Relaxed surfaces of CuNi7Si3Ge (Pm)

Miller indices refer to the conventional cell with roughly a = 4.9 Å, b = 3.8 Å, c = 7.1 Å, beta = 89.7°. A slab's termination, or an adsorbate's site, needn't be the most stable one. Unless it was free, the lattice is the bulk crystal's, which may come from another functional.

A (001) slab (2 Cu, 2 Ge, 14 Ni and 6 Si atoms), relaxed in r2SCAN with the first 12 atoms held:
24
Lattice="3.7572 0 0 0 4.9484 0 0 0 27.5371" pbc="T T F"
Ge 1.879 0.92 5.801
Ni 1.879 3.36 6.311
Ni 0 1.736 7.088
Si 0 4.037 7.375
Ni 1.879 0.236 8.135
Ni 1.879 2.697 8.697
Si 0 1.454 9.354
Ni 0 4.098 9.718
Ni 1.879 0.874 10.552
Si 1.879 3.48 10.89
Ni 0 2.328 11.604
Cu 0 4.774 12.118
Ge 1.879 1.187 12.921
Ni 1.879 3.529 13.286
Ni 0 1.764 14.181
Si 0 4.006 14.559
Ni 1.879 0.3 15.208
Ni 1.879 2.771 15.8
Si 0 1.484 16.441
Ni 0 4.151 16.79
Ni 1.879 0.863 17.698
Si 1.879 3.502 18.179
Ni 0 2.301 18.545
Cu 0 4.845 19.062

A (001) slab (2 Cu, 2 Ge, 14 Ni and 6 Si atoms), relaxed in r2SCAN with the first 12 atoms held:
24
Lattice="3.7572 0 0 0 4.9484 0 0 0 27.5371" pbc="T T F"
Cu 0 4.834 5.983
Ni 0 2.291 6.496
Si 1.879 3.49 6.865
Ni 1.879 0.852 7.346
Ni 0 4.137 8.254
Si 0 1.473 8.6
Ni 1.879 2.757 9.245
Ni 1.879 0.281 9.838
Si 0 4.007 10.485
Ni 0 1.751 10.858
Ni 1.879 3.532 11.758
Ge 1.879 1.187 12.118
Cu 0 4.761 12.933
Ni 0 2.32 13.443
Si 1.879 3.486 14.149
Ni 1.879 0.859 14.468
Ni 0 4.081 15.363
Si 0 1.437 15.694
Ni 1.879 2.677 16.341
Ni 1.879 0.223 16.904
Si 0 4.035 17.693
Ni 0 1.723 17.956
Ni 1.879 3.341 18.734
Ge 1.879 0.9 19.241

A (001) slab with H added as an adsorbate (4 Cu, 4 Ge, 1 H, 28 Ni and 12 Si atoms), relaxed in r2SCAN with the first 24 atoms held:
49
Lattice="3.7572 4.9484 0 -3.7572 4.9484 0 0 0 27.5371" pbc="T T F"
Ge -1.879 5.869 5.801
Ge 1.879 5.869 5.801
Ni -1.879 3.36 6.311
Ni 1.879 3.36 6.311
Ni 0 1.736 7.088
Ni 0 6.684 7.088
Si 0 4.037 7.375
Si 0 8.985 7.375
Ni -1.879 5.185 8.135
Ni 1.879 5.185 8.135
Ni -1.879 2.697 8.697
Ni 1.879 2.697 8.697
Si 0 1.454 9.354
Si 0 6.402 9.354
Ni 0 4.098 9.718
Ni 0 9.046 9.718
Ni -1.879 5.822 10.552
Ni 1.879 5.822 10.552
Si -1.879 3.48 10.89
Si 1.879 3.48 10.89
Ni 0 2.328 11.604
Ni 0 7.276 11.604
Cu 0 4.774 12.118
Cu 0 9.722 12.118
Ge -1.885 6.132 12.922
Ge 1.885 6.141 12.92
Ni -1.882 3.541 13.286
Ni 1.881 3.528 13.292
Ni 0.003 1.794 14.18
Ni -0.003 6.711 14.164
Si -0.003 4.032 14.551
Si 0.001 8.955 14.564
Ni -1.891 5.262 15.229
Ni 1.888 5.252 15.203
Ni -1.881 2.781 15.776
Ni 1.877 2.78 15.833
Si 0 1.49 16.435
Si -0.012 6.448 16.417
Ni -0.022 4.18 16.776
Ni 0.007 9.109 16.804
Ni 1.86 5.911 17.688
Ni -1.898 5.806 17.763
Si 1.844 3.628 18.141
Si -1.907 3.454 18.152
Ni 0.011 2.362 18.524
Ni -0.094 7.295 18.546
Cu -0.004 4.853 19.078
Cu 3.698 4.888 19.057
H -1.085 6.168 19.252

A (001) slab with H added as an adsorbate (4 Cu, 4 Ge, 1 H, 28 Ni and 12 Si atoms), relaxed in r2SCAN with the first 24 atoms held:
49
Lattice="3.7572 4.9484 0 -3.7572 4.9484 0 0 0 27.5371" pbc="T T F"
Ge -1.879 5.869 5.801
Ge 1.879 5.869 5.801
Ni -1.879 3.36 6.311
Ni 1.879 3.36 6.311
Ni 0 1.736 7.088
Ni 0 6.684 7.088
Si 0 4.037 7.375
Si 0 8.985 7.375
Ni -1.879 5.185 8.135
Ni 1.879 5.185 8.135
Ni -1.879 2.697 8.697
Ni 1.879 2.697 8.697
Si 0 1.454 9.354
Si 0 6.402 9.354
Ni 0 4.098 9.718
Ni 0 9.046 9.718
Ni -1.879 5.822 10.552
Ni 1.879 5.822 10.552
Si -1.879 3.48 10.89
Si 1.879 3.48 10.89
Ni 0 2.328 11.604
Ni 0 7.276 11.604
Cu 0 4.774 12.118
Cu 0 9.722 12.118
Ge -1.882 6.139 12.918
Ge 1.882 6.139 12.918
Ni -1.88 3.534 13.285
Ni 1.88 3.534 13.285
Ni 0 1.785 14.174
Ni 0 6.714 14.175
Si 0 4.021 14.565
Si 0 8.958 14.56
Ni -1.887 5.254 15.199
Ni 1.887 5.254 15.199
Ni -1.852 2.784 15.801
Ni 1.852 2.784 15.801
Si 0 1.46 16.423
Si 0 6.485 16.434
Ni 0 4.227 16.798
Ni 0 9.052 16.808
Ni -1.89 5.868 17.682
Ni 1.89 5.868 17.682
Si -1.874 3.564 18.163
Si 1.874 3.564 18.163
Ni 0 2.384 18.496
Ni 0 7.315 18.6
Cu 0 9.868 19.045
Cu 0 4.921 19.109
H 0 6.39 19.868

A (001) slab with H added as an adsorbate (4 Cu, 4 Ge, 1 H, 28 Ni and 12 Si atoms), relaxed in r2SCAN with the first 24 atoms held:
49
Lattice="3.7572 4.9484 0 -3.7572 4.9484 0 0 0 27.5371" pbc="T T F"
Ge -1.879 5.869 5.801
Ge 1.879 5.869 5.801
Ni -1.879 3.36 6.311
Ni 1.879 3.36 6.311
Ni 0 1.736 7.088
Ni 0 6.684 7.088
Si 0 4.037 7.375
Si 0 8.985 7.375
Ni -1.879 5.185 8.135
Ni 1.879 5.185 8.135
Ni -1.879 2.697 8.697
Ni 1.879 2.697 8.697
Si 0 1.454 9.354
Si 0 6.402 9.354
Ni 0 4.098 9.718
Ni 0 9.046 9.718
Ni -1.879 5.822 10.552
Ni 1.879 5.822 10.552
Si -1.879 3.48 10.89
Si 1.879 3.48 10.89
Ni 0 2.328 11.604
Ni 0 7.276 11.604
Cu 0 4.774 12.118
Cu 0 9.722 12.118
Ge -1.879 6.132 12.915
Ge 1.879 6.133 12.925
Ni -1.879 3.529 13.283
Ni 1.879 3.527 13.292
Ni 0.007 1.767 14.173
Ni -0.007 6.716 14.173
Si 0.001 4.008 14.553
Si -0.001 8.956 14.553
Ni -1.879 5.244 15.212
Ni 1.879 5.246 15.214
Ni -1.879 2.771 15.778
Ni 1.879 2.766 15.833
Si 0.008 1.483 16.428
Si -0.008 6.432 16.428
Ni -0.02 4.149 16.784
Ni 0.02 9.097 16.784
Ni -1.879 5.683 17.702
Ni 1.879 5.974 17.712
Si 1.879 3.74 18.106
Si -1.879 3.364 18.213
Ni 0.177 2.33 18.538
Ni -0.177 7.278 18.538
Cu -0.002 4.857 19.057
H -1.879 6.479 19.082
Cu 0.002 9.806 19.057

A (100) slab (2 Cu, 2 Ge, 14 Ni and 6 Si atoms), relaxed in r2SCAN with the first 12 atoms held:
24
Lattice="3.7572 0 0 0 7.0998 0 0 0 23.6135" pbc="T T F"
Ni 1.879 5.576 6.065
Ge 1.879 0.764 6.619
Si 0 4.377 6.733
Ni 1.879 3.118 6.761
Ni 0 6.599 7.371
Ni 0 1.966 7.887
Ni 1.879 4.99 8.371
Ni 1.879 0.348 9.091
Si 1.879 2.737 9.065
Si 0 6.17 9.552
Ni 0 3.902 9.695
Cu 0 1.496 10.345
Ni 1.879 5.521 10.826
Ni 1.879 3.043 11.368
Ge 1.879 0.69 11.729
Si 0 4.217 12.027
Ni 0 6.48 12.281
Ni 0 1.978 12.783
Ni 1.879 4.92 13.323
Ni 1.879 0.222 14
Si 1.879 2.569 14.314
Ni 0 3.807 14.41
Si 0 6.078 14.541
Cu 0 1.294 15.136

A (100) slab (2 Cu, 2 Ge, 14 Ni and 6 Si atoms), relaxed in r2SCAN with the first 12 atoms held:
24
Lattice="3.7572 0 0 0 7.0998 0 0 0 23.6135" pbc="T T F"
Cu 0 1.335 5.987
Si 0 6.119 6.595
Ni 0 3.846 6.734
Si 1.879 2.609 6.85
Ni 1.879 0.26 7.132
Ni 1.879 4.963 7.819
Ni 0 1.986 8.334
Ni 0 6.514 8.865
Si 0 4.242 9.11
Ge 1.879 0.68 9.415
Ni 1.879 3.051 9.703
Ni 1.879 5.509 10.345
Cu 0 1.424 10.83
Ni 0 3.868 11.355
Si 0 6.128 11.621
Ni 1.879 0.35 12.137
Si 1.879 2.718 12.077
Ni 1.879 4.955 12.744
Ni 0 1.973 13.266
Ni 0 6.594 13.795
Ni 1.879 3.113 14.387
Si 0 4.37 14.443
Ge 1.879 0.764 14.571
Ni 1.879 5.568 15.071

A (100) slab with H added as an adsorbate (4 Cu, 4 Ge, 1 H, 28 Ni and 12 Si atoms), relaxed in r2SCAN with the first 24 atoms held:
49
Lattice="-7.5144 0 0 -3.7572 -7.0998 0 0 0 23.6135" pbc="T T F"
Ni -5.636 -1.524 6.065
Ni -1.879 -1.524 6.065
Ge -9.393 -6.336 6.619
Ge -5.636 -6.336 6.619
Si -7.514 -2.723 6.733
Si -3.757 -2.723 6.733
Ni -9.393 -3.982 6.761
Ni -5.636 -3.982 6.761
Ni -7.514 -0.501 7.371
Ni -3.757 -0.501 7.371
Ni -7.514 -5.134 7.887
Ni -3.757 -5.134 7.887
Ni -5.636 -2.11 8.371
Ni -1.879 -2.11 8.371
Ni -9.393 -6.751 9.091
Ni -5.636 -6.751 9.091
Si -9.393 -4.363 9.065
Si -5.636 -4.363 9.065
Si -7.514 -0.93 9.552
Si -3.757 -0.93 9.552
Ni -7.514 -3.197 9.695
Ni -3.757 -3.197 9.695
Cu -7.514 -5.604 10.345
Cu -3.757 -5.604 10.345
Ni -5.619 -1.579 10.818
Ni -1.896 -1.579 10.818
Ni -9.39 -4.08 11.354
Ni -5.639 -4.08 11.354
Ge -9.37 -6.43 11.762
Ge -5.659 -6.43 11.762
Si -7.514 -2.899 12.023
Si -3.757 -2.913 12.039
Ni -7.514 -0.612 12.254
Ni -3.757 -0.682 12.394
Ni -7.514 -5.149 12.781
Ni -3.757 -5.103 12.825
Ni -5.66 -2.221 13.276
Ni -1.855 -2.221 13.276
Ni -9.393 -6.936 14.042
Ni -5.636 -6.936 14.042
Si -9.402 -4.562 14.34
Si -5.627 -4.562 14.34
Ni -7.514 -3.345 14.413
Ni -3.757 -3.303 14.491
Si -7.514 -1.081 14.514
Si -3.757 -1.041 14.668
Cu -7.514 -5.824 15.154
Cu -3.757 -5.845 15.157
H -3.757 -2.287 15.765

A (100) slab with H added as an adsorbate (4 Cu, 4 Ge, 1 H, 28 Ni and 12 Si atoms), relaxed in r2SCAN with the first 24 atoms held:
49
Lattice="-7.5144 0 0 -3.7572 -7.0998 0 0 0 23.6135" pbc="T T F"
Ni -5.636 -1.524 6.065
Ni -1.879 -1.524 6.065
Ge -9.393 -6.336 6.619
Ge -5.636 -6.336 6.619
Si -7.514 -2.723 6.733
Si -3.757 -2.723 6.733
Ni -9.393 -3.982 6.761
Ni -5.636 -3.982 6.761
Ni -7.514 -0.501 7.371
Ni -3.757 -0.501 7.371
Ni -7.514 -5.134 7.887
Ni -3.757 -5.134 7.887
Ni -5.636 -2.11 8.371
Ni -1.879 -2.11 8.371
Ni -9.393 -6.751 9.091
Ni -5.636 -6.751 9.091
Si -9.393 -4.363 9.065
Si -5.636 -4.363 9.065
Si -7.514 -0.93 9.552
Si -3.757 -0.93 9.552
Ni -7.514 -3.197 9.695
Ni -3.757 -3.197 9.695
Cu -7.514 -5.604 10.345
Cu -3.757 -5.604 10.345
Ni -5.636 -1.578 10.829
Ni -1.878 -1.578 10.829
Ni -9.396 -4.055 11.363
Ni -5.633 -4.055 11.363
Ge -9.397 -6.416 11.728
Ge -5.632 -6.416 11.728
Si -7.514 -2.873 12.016
Si -3.757 -2.878 12.048
Ni -7.514 -0.628 12.302
Ni -3.757 -0.611 12.302
Ni -7.514 -5.119 12.769
Ni -3.757 -5.1 12.795
Ni -5.596 -2.181 13.323
Ni -1.918 -2.181 13.323
Ni -9.412 -6.854 14.014
Ni -5.616 -6.854 14.014
Si -9.388 -4.504 14.21
Si -5.641 -4.504 14.21
Ni -7.514 -3.257 14.371
Ni -3.757 -3.316 14.61
Si -7.514 -0.976 14.576
Si -3.757 -1.032 14.579
Cu -7.514 -5.787 15.104
Cu -3.757 -5.721 15.235
H -3.757 -4.13 15.97

A (100) slab with H added as an adsorbate (4 Cu, 4 Ge, 1 H, 28 Ni and 12 Si atoms), relaxed in r2SCAN with the first 24 atoms held:
49
Lattice="-7.5144 0 0 -3.7572 -7.0998 0 0 0 23.6135" pbc="T T F"
Cu -7.514 -5.765 5.987
Cu -3.757 -5.765 5.987
Si -7.514 -0.98 6.595
Si -3.757 -0.98 6.595
Ni -7.514 -3.254 6.734
Ni -3.757 -3.254 6.734
Si -9.393 -4.491 6.85
Si -5.636 -4.491 6.85
Ni -9.393 -6.84 7.132
Ni -5.636 -6.84 7.132
Ni -5.636 -2.136 7.819
Ni -1.879 -2.136 7.819
Ni -7.514 -5.114 8.334
Ni -3.757 -5.114 8.334
Ni -7.514 -0.586 8.865
Ni -3.757 -0.586 8.865
Si -7.514 -2.858 9.11
Si -3.757 -2.858 9.11
Ge -9.393 -6.42 9.415
Ge -5.636 -6.42 9.415
Ni -9.393 -4.049 9.703
Ni -5.636 -4.049 9.703
Ni -5.636 -1.591 10.345
Ni -1.879 -1.591 10.345
Cu -7.514 -5.691 10.835
Cu -3.757 -5.691 10.835
Ni -7.516 -3.24 11.35
Ni -3.757 -3.24 11.352
Si -7.519 -0.977 11.635
Si -3.753 -0.978 11.636
Si -9.393 -4.403 12.093
Si -5.636 -4.411 12.063
Ni -9.394 -6.771 12.157
Ni -5.636 -6.754 12.167
Ni -5.64 -2.171 12.731
Ni -1.877 -2.181 12.729
Ni -7.541 -5.12 13.27
Ni -3.73 -5.122 13.269
Ni -7.531 -0.519 13.816
Ni -3.738 -0.516 13.815
Si -7.5 -2.755 14.339
Si -3.769 -2.757 14.324
Ni -5.635 -4.033 14.371
Ni -9.39 -3.998 14.53
Ge -9.392 -6.351 14.605
Ge -5.633 -6.381 14.621
Ni -5.632 -1.566 15.039
Ni -1.88 -1.628 15.124
H -1.907 -3.068 15.88
